Relaxed crystal structures

LiHf2N3 (Cmcm), relaxed in r2SCAN:
{"group": "Cmcm", "cell": {"a": 11.266, "b": 6.591, "c": 4.344}, "sites": [["Li", "4c", 0, 0.1316, 0.25], ["Hf", "8g", 0.1595, 0.6762, 0.25], ["N", "4c", 0, 0.8105, 0.25], ["N", "8g", 0.1831, 0.3524, 0.25]]}
